Relaxed structures: In0.25Ga0.75As/Al0.4375Ga0.5625As on GaAs(001)

Each layer is strained to the substrate's lattice, and an alloy is one quasirandom cell.

A superlattice of the two layers (Al10As48Ga31In7), relaxed in r2SCAN:
96
Lattice="7.9917 0 0 0 7.9917 0 0 0 34.5799" pbc="T T T"
Ga 4.05 0.002 0.737
In 7.944 0.006 0.726
Ga 4.037 3.992 0.734
Ga 7.941 3.994 0.713
As 1.986 3.995 2.042
As 2.094 0.001 2.135
As 5.994 3.987 2.234
As 5.907 0.011 2.323
In 2.006 2.024 3.708
Ga 5.975 2.017 3.73
In 2.006 5.969 3.705
Ga 5.977 5.977 3.686
As 7.9 2 5.234
As 4.101 5.981 5.217
As 7.88 5.992 5.199
As 4.078 2.01 5.254
Ga 4.041 4.012 6.63
Ga 7.936 4.012 6.631
Ga 4.043 7.975 6.63
Ga 7.939 7.976 6.629
As 2.005 4.083 7.96
As 1.997 7.904 7.979
As 5.99 0.002 8.111
As 5.975 3.997 8.094
In 2.019 2.009 9.508
Ga 5.975 2.013 9.508
Ga 2.019 5.98 9.488
Ga 5.981 5.984 9.502
As 7.984 5.912 10.87
As 7.884 2.087 10.968
As 4.015 5.997 10.956
As 4.106 1.993 11.051
Ga 4.046 4.018 12.416
Ga 7.929 4.025 12.409
Ga 4.059 7.97 12.431
In 7.932 7.967 12.436
As 1.989 4.002 13.716
As 2.098 7.99 13.82
As 5.986 4.026 13.937
As 5.898 7.974 14.04
In 2.012 2.031 15.382
Ga 5.968 2.027 15.394
In 2.013 5.965 15.392
Ga 5.968 5.975 15.437
As 4.082 2.024 16.934
As 7.896 2.004 16.893
As 7.903 5.991 16.911
As 4.075 5.971 16.953
Ga 4.034 0.004 18.322
Al 7.962 0.004 18.298
Al 7.962 3.994 18.308
Ga 4.035 3.993 18.365
As 1.995 0.006 19.691
As 1.989 3.99 19.706
As 6.005 0.002 19.761
As 6.013 3.993 19.778
Al 1.997 1.996 21.126
Ga 1.998 5.995 21.119
Ga 5.995 1.995 21.175
Ga 5.995 5.996 21.167
As 0.013 1.993 22.561
As 3.984 1.997 22.557
As 0.012 5.997 22.557
As 3.986 5.994 22.554
Ga 0.004 3.997 23.967
Ga 3.993 3.997 23.969
Al 0.005 7.99 23.967
Ga 3.993 7.99 23.969
As 1.994 -0.001 25.38
As 1.999 3.994 25.387
As 5.994 3.993 25.382
As 5.998 7.991 25.375
Al 1.995 1.992 26.789
Al 5.997 1.991 26.795
Al 1.994 5.997 26.784
Ga 5.994 5.995 26.792
As 0.005 1.993 28.21
As 3.992 1.986 28.191
As 0.006 5.995 28.209
As 3.989 6.003 28.191
Al 0.01 3.996 29.617
Ga 3.992 3.996 29.579
Al 0.01 7.988 29.627
Ga 3.993 7.989 29.626
As 2.023 3.992 31.021
As 5.974 3.994 30.984
As 5.995 7.99 31.025
As 2.002 7.99 31.061
Ga 5.971 2.015 32.411
Ga 5.972 5.974 32.409
Al 2.026 2.014 32.46
Ga 2.027 5.972 32.462
As 7.972 2.09 33.786
As 7.967 5.906 33.795
As 4.025 1.997 33.888
As 4.031 5.992 33.893
